Relaxed structures: P213 RuSi(100) on F-43m InSb(100)

2 cells of RuSi(100) on 2 of InSb(100), with [01-1] along [001]; the film is strained by −1.8% and −1.8% in the plane and +2.5% along its normal. The learned potential PET-MAD placed the film on the substrate, for up to three pairs of terminations. DFT then relaxed up to 6 Å on each side of the interface, with the rest of the substrate held and the rest of the film rigid, and the same atoms of each slab alone.

The interface (14 In, 40 Ru, 14 Sb and 40 Si atoms), relaxed in r2SCAN+rVV10:
108
Lattice="4.6157 4.6157 0 -4.6157 4.6157 0 0 0 57.6" pbc="T T F"
Sb -0.364 2.307 6.931
Sb 0.401 6.923 6.933
In -2.288 6.902 6.956
In -4.61 4.614 8.627
In 0.002 4.613 8.626
Sb -2.303 4.629 10.285
Sb 2.312 4.602 10.282
In -2.308 2.308 11.898
In 2.308 2.308 11.898
Sb 0 2.308 13.53
Sb 0 6.923 13.53
In 0 0 15.162
In 0 4.616 15.162
Sb -2.308 4.616 16.793
Sb 2.308 4.616 16.793
In -2.308 2.308 18.425
In 2.308 2.308 18.425
Sb 0 2.308 20.057
Sb 0 6.923 20.057
In 0 0 21.689
In 0 4.616 21.689
Sb 2.374 4.294 23.348
Sb -2.344 4.859 23.298
In 1.965 6.891 24.362
In -2.373 6.717 25.557
Sb -0.379 3.255 25.897
In 0.533 5.907 26.558
Sb 4.165 4.713 26.738
Ru -1.542 2.237 28.117
Ru -1.496 6.998 28.134
Si 0.799 3.188 28.39
Si 0.855 7.81 28.555
Si -1.646 4.635 28.927
Si 2.88 4.595 29.147
Ru 0.753 0.905 29.274
Ru 0.736 5.514 29.32
Ru -0.391 3.26 30.549
Ru -0.362 7.9 30.625
Si 2.085 2.301 30.692
Si 2.053 6.918 30.75
Si -0.225 0.878 31.511
Si -0.269 5.449 31.524
Ru -2.678 4.524 31.699
Ru 1.918 4.5 31.7
Ru -1.566 2.202 32.952
Ru -1.574 6.818 32.962
Si 0.609 3.148 33.125
Si 0.604 7.77 33.117
Si -1.699 4.624 33.905
Si 2.917 4.624 33.905
Ru 0.739 0.956 34.092
Ru 0.739 5.572 34.092
Ru -0.392 3.264 35.349
Ru -0.392 7.88 35.349
Si 2.05 2.308 35.537
Si 2.05 6.924 35.537
Si -0.264 0.845 36.317
Si -0.265 5.461 36.317
Ru -2.699 4.51 36.502
Ru 1.917 4.51 36.502
Ru -1.571 2.208 37.76
Ru -1.571 6.823 37.76
Si 0.607 3.157 37.946
Si 0.607 7.773 37.946
Si -1.699 4.624 38.725
Si 2.917 4.624 38.725
Ru 0.739 0.956 38.913
Ru 0.739 5.572 38.913
Ru -0.392 3.264 40.17
Ru -0.392 7.88 40.17
Si 2.05 2.308 40.357
Si 2.05 6.924 40.357
Si -0.264 0.845 41.137
Si -0.265 5.461 41.137
Ru -2.699 4.51 41.322
Ru 1.917 4.51 41.322
Ru -1.571 2.208 42.581
Ru -1.571 6.823 42.581
Si 0.607 3.157 42.766
Si 0.607 7.773 42.766
Si -1.699 4.624 43.545
Si 2.917 4.624 43.545
Ru 0.739 0.956 43.733
Ru 0.739 5.572 43.733
Ru -0.392 3.264 44.99
Ru -0.392 7.88 44.99
Si 2.05 2.308 45.177
Si 2.05 6.924 45.177
Si -0.26 0.846 45.956
Si -0.26 5.461 45.956
Ru -2.684 4.513 46.131
Ru 1.931 4.513 46.131
Ru -1.59 2.216 47.39
Ru -1.59 6.831 47.39
Si 0.587 3.165 47.544
Si 0.587 7.781 47.544
Ru 0.69 0.956 48.439
Si -1.711 4.63 48.407
Si 2.905 4.63 48.407
Ru 0.69 5.571 48.439
Ru -0.319 3.201 49.774
Ru -0.319 7.816 49.774
Si 2.061 2.356 49.946
Si 2.061 6.971 49.946
Si -0.334 0.88 50.662
Ru -2.622 4.695 50.7
Ru 1.993 4.695 50.7
Si -0.334 5.496 50.662

The strained slab of P213 RuSi(100) alone (40 Ru and 40 Si atoms), relaxed in r2SCAN+rVV10:
80
Lattice="4.6157 4.6157 0 -4.6157 4.6157 0 0 0 35.84" pbc="T T F"
Ru -1.634 2.38 6.722
Ru -1.634 6.995 6.722
Si 0.68 3.162 6.791
Si 0.68 7.778 6.791
Si -1.646 4.668 7.438
Si 2.969 4.668 7.438
Ru 0.736 0.893 7.695
Ru 0.736 5.509 7.695
Si 2.094 2.351 9.022
Ru -0.317 3.296 9.015
Si 2.094 6.967 9.022
Ru -0.317 7.911 9.015
Si -0.197 0.893 9.905
Si -0.197 5.508 9.905
Ru -2.646 4.532 10.081
Ru 1.97 4.532 10.081
Ru -1.547 2.217 11.332
Ru -1.547 6.833 11.332
Si 0.639 3.162 11.486
Si 0.639 7.778 11.486
Si -1.667 4.637 12.284
Si 2.948 4.637 12.284
Ru 0.771 0.969 12.471
Ru 0.771 5.585 12.471
Ru -0.361 3.278 13.728
Ru -0.361 7.893 13.728
Si 2.082 2.322 13.915
Si 2.082 6.937 13.915
Si -0.233 0.858 14.695
Si -0.233 5.474 14.695
Ru -2.667 4.523 14.881
Ru 1.949 4.523 14.881
Ru -1.539 2.221 16.139
Ru -1.539 6.837 16.139
Si 0.639 3.171 16.324
Si 0.639 7.786 16.324
Si -1.667 4.637 17.104
Si 2.948 4.637 17.104
Ru 0.771 0.969 17.291
Ru 0.771 5.585 17.291
Ru -0.361 3.278 18.548
Ru -0.361 7.893 18.548
Si 2.082 2.322 18.735
Si 2.082 6.937 18.735
Si -0.233 0.858 19.516
Si -0.233 5.474 19.516
Ru -2.667 4.523 19.701
Ru 1.949 4.523 19.701
Ru -1.539 2.221 20.959
Ru -1.539 6.837 20.959
Si 0.639 3.171 21.145
Si 0.639 7.786 21.145
Si -1.667 4.637 21.924
Si 2.948 4.637 21.924
Ru 0.771 0.969 22.111
Ru 0.771 5.585 22.111
Ru -0.361 3.278 23.368
Ru -0.361 7.893 23.368
Si 2.082 2.322 23.555
Si 2.082 6.937 23.555
Si -0.228 0.859 24.334
Si -0.228 5.475 24.334
Ru -2.653 4.526 24.51
Ru 1.963 4.526 24.51
Ru -1.558 2.229 25.769
Ru -1.558 6.845 25.769
Si 0.618 3.178 25.923
Si 0.618 7.794 25.923
Ru 0.721 0.969 26.818
Si -1.679 4.644 26.786
Si 2.936 4.644 26.786
Ru 0.721 5.585 26.818
Ru -0.287 3.214 28.152
Ru -0.287 7.83 28.152
Si 2.093 2.369 28.325
Si 2.093 6.985 28.325
Si -0.302 0.894 29.041
Si -0.302 5.509 29.041
Ru -2.59 4.708 29.079
Ru 2.025 4.708 29.079

The interface (14 In, 40 Ru, 14 Sb and 40 Si atoms), relaxed in r2SCAN+rVV10:
108
Lattice="4.6157 4.6157 0 -4.6157 4.6157 0 0 0 60.48" pbc="T T F"
Sb 0.006 2.305 7.219
In 0.005 0.554 9.326
In 0.006 4.045 9.331
Sb -2.301 4.619 10.855
Sb 2.311 4.62 10.857
In -2.288 6.929 12.515
In 2.287 6.929 12.514
Sb 0 2.308 14.137
Sb 0 6.923 14.137
In 0 0 15.769
In 0 4.616 15.769
Sb -2.308 4.616 17.401
Sb 2.308 4.616 17.401
In -2.308 2.308 19.033
In 2.308 2.308 19.033
Sb 0 2.308 20.665
Sb 0 6.923 20.665
In 0 0 22.297
In 0 4.616 22.297
Sb -2.308 4.616 23.929
Sb 2.308 4.616 23.929
In -2.236 6.911 25.495
In -2.266 2.341 25.612
Sb 0.13 2.093 27.185
Sb -0.04 6.895 27.228
In 0.766 4.502 28.633
In 4.127 4.499 29.09
Sb -2.085 3.269 29.368
Ru 1.961 5.508 30.736
Ru -2.797 5.335 30.89
Si -0.476 6.296 31.024
Si -0.356 1.721 31.16
Si 1.767 3.114 31.594
Si -2.974 3.088 31.874
Ru -0.433 4.029 31.882
Ru -0.532 8.603 31.924
Ru -1.544 1.778 33.242
Ru -1.564 6.365 33.219
Si -3.745 5.416 33.32
Si 0.889 5.415 33.308
Si -1.409 3.993 34.138
Si 3.156 3.954 34.152
Ru 0.752 3.016 34.314
Ru 0.728 7.629 34.312
Ru -2.772 5.313 35.571
Ru 1.844 5.323 35.578
Si -0.588 1.653 35.738
Si -0.595 6.263 35.739
Si -2.897 3.124 36.521
Si 1.718 3.124 36.521
Ru -0.459 4.071 36.709
Ru -0.46 8.687 36.709
Ru -1.59 1.764 37.966
Ru -1.591 6.38 37.966
Si -3.764 5.424 38.153
Si 0.852 5.424 38.153
Si -1.463 3.961 38.933
Si 3.153 3.961 38.933
Ru 0.719 3.01 39.118
Ru 0.719 7.625 39.118
Ru -2.769 5.323 40.377
Ru 1.846 5.323 40.377
Si -0.591 1.657 40.562
Si -0.591 6.273 40.562
Si -2.897 3.124 41.342
Si 1.718 3.124 41.342
Ru -0.459 4.071 41.529
Ru -0.46 8.687 41.529
Ru -1.59 1.764 42.786
Ru -1.591 6.38 42.786
Si -3.764 5.424 42.973
Si 0.852 5.424 42.973
Si -1.463 3.961 43.753
Si 3.153 3.961 43.753
Ru 0.719 3.01 43.938
Ru 0.719 7.625 43.938
Ru -2.769 5.323 45.197
Ru 1.846 5.323 45.197
Si -0.591 1.657 45.382
Si -0.591 6.273 45.382
Si -2.897 3.124 46.162
Si 1.718 3.124 46.162
Ru -0.459 4.071 46.349
Ru -0.46 8.687 46.349
Ru -1.59 1.764 47.606
Ru -1.591 6.38 47.606
Si -3.764 5.424 47.793
Si 0.852 5.424 47.793
Si -1.458 3.961 48.572
Si 3.157 3.961 48.572
Ru 0.733 3.013 48.748
Ru 0.733 7.628 48.748
Ru -2.788 5.331 50.006
Ru 1.827 5.331 50.006
Si -0.612 1.665 50.16
Si -0.612 6.281 50.16
Si -2.909 3.13 51.024
Si 1.706 3.13 51.024
Ru -0.508 4.071 51.055
Ru -0.508 8.687 51.055
Ru -1.517 1.701 52.39
Ru -1.517 6.316 52.39
Si -3.753 5.471 52.563
Si 0.863 5.471 52.563
Ru 0.795 3.195 53.317
Si -1.532 3.996 53.278
Si 3.083 3.996 53.278
Ru 0.795 7.81 53.317
